Relaxed structures: Pmmn RuB2(110) on R-3c AlF3(11-20)

3 cells of RuB2(110) on 2 of AlF3(11-20), with [1-1-1] along [2-201]; the film is strained by +3.0% and +1.5% in the plane and −1.3% along its normal. The learned potential PET-MAD placed the film on the substrate, for up to three pairs of terminations. DFT then relaxed up to 6 Å on each side of the interface, with the rest of the substrate held and the rest of the film rigid, and the same atoms of each slab alone.

The interface (32 Al, 60 B, 96 F and 30 Ru atoms), relaxed in r2SCAN+rVV10:
218
Lattice="0.3954 6.9142 0 -9.9938 0 0 0 0 44.8" pbc="T T F"
F -6.765 2.94 6.93
F -1.768 2.94 6.93
F -8.382 0.502 7.108
F -3.385 0.502 7.108
F -7.168 5.192 7.968
F -2.171 5.192 7.968
Al -7.545 0.018 8.444
Al -2.548 0.018 8.444
Al -7.265 3.441 8.408
Al -2.268 3.441 8.408
F -7.348 1.727 9.05
F -2.352 1.727 9.05
F -8.813 3.756 9.227
F -3.816 3.756 9.227
F -5.569 6.61 9.229
F -0.572 6.61 9.229
F -6.228 3.814 9.787
F -1.231 3.814 9.787
F -8.137 6.534 9.85
F -3.14 6.534 9.85
F -9.879 1.722 10.289
F -4.882 1.722 10.289
Al -9.772 3.446 10.749
Al -4.775 3.446 10.749
Al -5.02 0.002 10.758
Al -0.023 0.002 10.758
F -4.708 5.179 11.223
F 0.289 5.179 11.223
F -6.51 0.338 11.691
F -1.513 0.338 11.691
F -8.286 3.12 11.691
F -3.289 3.12 11.691
F -9.002 0.34 12.22
F -4.005 0.34 12.22
F -5.803 3.111 12.199
F -0.806 3.111 12.199
F -7.199 5.186 12.676
F -2.202 5.186 12.676
Al -7.495 0 13.16
Al -2.498 0 13.16
Al -7.298 3.457 13.16
Al -2.301 3.457 13.16
F -7.396 1.729 13.645
F -2.4 1.729 13.645
F -8.779 3.806 14.117
F -3.782 3.806 14.117
F -5.618 6.565 14.117
F -0.621 6.565 14.117
F -6.281 3.806 14.601
F -1.284 3.806 14.601
F -8.117 6.565 14.601
F -3.12 6.565 14.601
F -4.898 1.729 15.073
F 0.099 1.729 15.073
Al -4.997 0 15.558
Al 0 0 15.558
Al -4.799 3.457 15.558
Al 0.198 3.457 15.558
F -4.7 5.186 16.042
F 0.297 5.186 16.042
F -6.479 0.349 16.514
F -1.482 0.349 16.514
F -8.314 3.108 16.514
F -3.318 3.108 16.514
F -8.977 0.349 16.999
F -3.98 0.349 16.999
F -5.816 3.108 16.999
F -0.819 3.108 16.999
F -7.199 5.186 17.471
F -2.202 5.186 17.471
Al -7.495 0 17.955
Al -2.498 0 17.955
Al -7.298 3.457 17.955
Al -2.301 3.457 17.955
F -7.396 1.729 18.44
F -2.4 1.729 18.44
F -8.779 3.806 18.912
F -3.782 3.806 18.912
F -5.618 6.565 18.912
F -0.621 6.565 18.912
F -6.281 3.806 19.396
F -1.284 3.806 19.396
F -8.117 6.565 19.396
F -3.12 6.565 19.396
F -4.898 1.729 19.868
F 0.099 1.729 19.868
Al -4.997 0 20.353
Al 0 0 20.353
Al -4.799 3.457 20.353
Al 0.198 3.457 20.353
F -4.691 5.18 20.835
F 0.276 5.185 20.826
F -6.487 0.344 21.32
F -1.486 0.36 21.305
F -3.311 3.091 21.269
F -8.28 3.208 21.313
F -8.965 0.259 21.821
F -3.982 0.336 21.795
F -5.793 3.08 21.814
F -0.828 3.099 21.781
F -2.2 5.186 22.255
F -7.006 5.199 22.494
Al -2.348 3.451 22.712
Al -7.463 0.042 22.823
Al -7.238 3.452 22.799
Al -2.114 6.91 22.76
F -2.411 1.73 23.206
F -7.583 1.766 23.201
F -5.936 0.045 23.744
F -3.803 3.837 23.677
F -8.77 3.863 23.669
F -0.591 6.595 23.669
F -1.305 3.745 24.131
F -3.096 6.539 24.237
F -6.244 3.493 24.328
F -8.096 6.614 24.329
F 0.054 1.716 24.705
F -4.385 1.818 24.953
Al 0.164 3.45 25.012
Al 0.338 6.906 25.179
Al -4.902 0.13 25.296
Al -4.674 3.554 25.292
F -4.998 5.312 25.335
F 0.096 5.152 25.496
F -1.708 0.449 25.926
F -6.465 1.003 25.924
F -8.408 3.118 26.012
F -2.906 3.767 25.955
B -2.088 0.588 27.415
B -6.223 1.195 27.398
B -2.753 3.544 27.433
B -8.642 2.896 27.534
B -5.208 5.17 27.754
B -9.194 5.88 27.779
Ru -4.375 0.079 28.002
Ru -4.92 3.119 28.027
Ru -8.412 0.749 28.087
Ru -0.898 2.437 28.062
Ru -7.424 4.729 28.119
Ru -1.381 5.37 28.109
B -3.039 1.922 28.164
B -7.061 2.513 28.304
B -9.551 4.207 28.342
B -3.574 4.863 28.347
B -6.093 6.572 28.345
B -0.593 0.284 28.368
B -7.817 1.622 29.904
B -1.893 2.247 29.878
B -4.351 3.922 29.915
B -8.389 4.547 29.945
B -0.91 6.21 29.937
B -4.939 6.872 29.901
Ru -0.053 1.05 30.407
Ru -3.967 1.779 30.376
Ru -6.576 3.347 30.409
Ru -0.494 4.069 30.425
Ru -3.121 5.667 30.419
Ru -7.022 6.404 30.413
B -2.156 0.615 30.839
B -6.196 1.243 30.839
B -8.688 2.904 30.843
B -2.737 3.537 30.829
B -5.214 5.226 30.848
B -9.27 5.839 30.854
B -6.96 0.315 32.333
B -1.015 0.95 32.332
B -3.497 2.62 32.333
B -7.545 3.255 32.332
B -0.034 4.925 32.333
B -4.082 5.56 32.332
Ru -3.12 0.489 32.791
Ru -5.726 2.076 32.794
Ru -9.65 2.794 32.791
Ru -2.263 4.38 32.794
Ru -6.187 5.099 32.791
Ru -8.794 6.685 32.794
B -7.833 1.612 33.251
B -1.884 2.25 33.252
B -4.37 3.917 33.251
B -8.415 4.555 33.252
B -0.907 6.222 33.251
B -4.952 6.86 33.252
B -2.642 1.33 34.73
B -6.692 1.962 34.729
B -9.173 3.635 34.73
B -3.229 4.267 34.729
B -5.71 5.94 34.73
B 0.234 6.572 34.729
Ru -4.882 0.791 35.159
Ru -8.793 1.514 35.154
Ru -1.419 3.096 35.159
Ru -5.329 3.819 35.154
Ru -7.95 5.401 35.159
Ru -1.866 6.124 35.154
B -6.982 0.327 35.647
B -1.023 0.968 35.646
B -3.519 2.632 35.647
B -7.554 3.273 35.646
B -0.056 4.936 35.647
B -4.091 5.578 35.646
B -1.807 0.003 37.311
B -5.795 0.674 37.308
B -8.337 2.308 37.311
B -2.332 2.979 37.308
B -4.874 4.613 37.311
B -8.863 5.284 37.308
Ru -7.922 0.193 37.525
Ru -0.545 1.782 37.528
Ru -4.459 2.498 37.525
Ru -7.076 4.087 37.528
Ru -0.996 4.803 37.525
Ru -3.613 6.392 37.528
B -2.718 1.363 37.869
B -6.703 2.036 37.87
B -9.249 3.668 37.869
B -3.24 4.341 37.87
B -5.786 5.972 37.869
B 0.223 6.646 37.87

The strained slab of Pmmn RuB2(110) alone (60 B and 30 Ru atoms), relaxed in r2SCAN+rVV10:
90
Lattice="0.3954 6.9142 0 -9.9938 0 0 0 0 24" pbc="T T F"
B -2.217 0.508 6.892
B -6.216 1.187 6.897
B -3.139 1.885 6.916
B -8.754 2.807 6.931
B -2.774 3.514 6.88
B -5.263 5.13 6.905
B -9.296 5.802 6.909
Ru -4.467 0.009 7.232
Ru -8.378 0.754 7.269
Ru -1.005 2.33 7.257
Ru -4.913 3.081 7.251
Ru -7.516 4.639 7.254
Ru -1.434 5.379 7.291
B -9.649 4.173 7.435
B -6.177 6.482 7.44
B -0.588 0.234 7.521
B -7.094 2.528 7.472
B -3.631 4.833 7.537
B -7.856 1.554 9.141
B -1.884 2.21 9.145
B -4.396 3.848 9.135
B -8.427 4.508 9.134
B -4.959 6.82 9.128
B -0.938 6.166 9.154
Ru -0.076 1.015 9.622
Ru -6.61 3.317 9.62
Ru -0.53 4.034 9.63
Ru -3.147 5.623 9.629
Ru -7.065 6.338 9.629
Ru -4.012 1.738 9.665
B -2.196 0.583 10.039
B -6.23 1.189 10.044
B -8.713 2.873 10.049
B -2.772 3.499 10.035
B -5.252 5.179 10.048
B -9.302 5.802 10.052
B -6.991 0.274 11.544
B -1.045 0.908 11.543
B -3.528 2.578 11.544
B -7.576 3.213 11.543
B -0.065 4.883 11.544
B -4.113 5.518 11.543
Ru -3.151 0.447 12.001
Ru -5.757 2.034 12.004
Ru -9.681 2.752 12.001
Ru -2.293 4.339 12.004
Ru -6.218 5.057 12.001
Ru -8.824 6.643 12.004
B -7.864 1.571 12.461
B -1.915 2.209 12.462
B -4.4 3.876 12.461
B -8.446 4.513 12.462
B -0.937 6.18 12.461
B -4.983 6.818 12.462
B -2.673 1.289 13.941
B -6.723 1.92 13.94
B -9.204 3.594 13.941
B -3.26 4.225 13.94
B -5.741 5.898 13.941
B 0.203 6.53 13.94
Ru -4.913 0.75 14.37
Ru -8.823 1.473 14.365
Ru -1.45 3.055 14.37
Ru -5.36 3.777 14.365
Ru -7.98 5.359 14.37
Ru -1.897 6.082 14.365
B -7.013 0.285 14.857
B -1.054 0.927 14.857
B -3.55 2.59 14.857
B -7.585 3.231 14.857
B -0.087 4.895 14.857
B -4.122 5.536 14.857
B -5.826 0.633 16.519
B -8.368 2.267 16.521
B -2.363 2.937 16.519
B -4.905 4.571 16.521
B -8.893 5.242 16.519
B -1.442 6.876 16.521
Ru -7.953 0.151 16.735
Ru -0.576 1.74 16.739
Ru -4.489 2.456 16.735
Ru -7.106 4.045 16.739
Ru -1.026 4.761 16.735
Ru -3.643 6.35 16.739
B -2.749 1.321 17.08
B -6.734 1.994 17.08
B -9.28 3.626 17.08
B -3.27 4.299 17.08
B -5.816 5.931 17.08
B 0.193 6.604 17.08
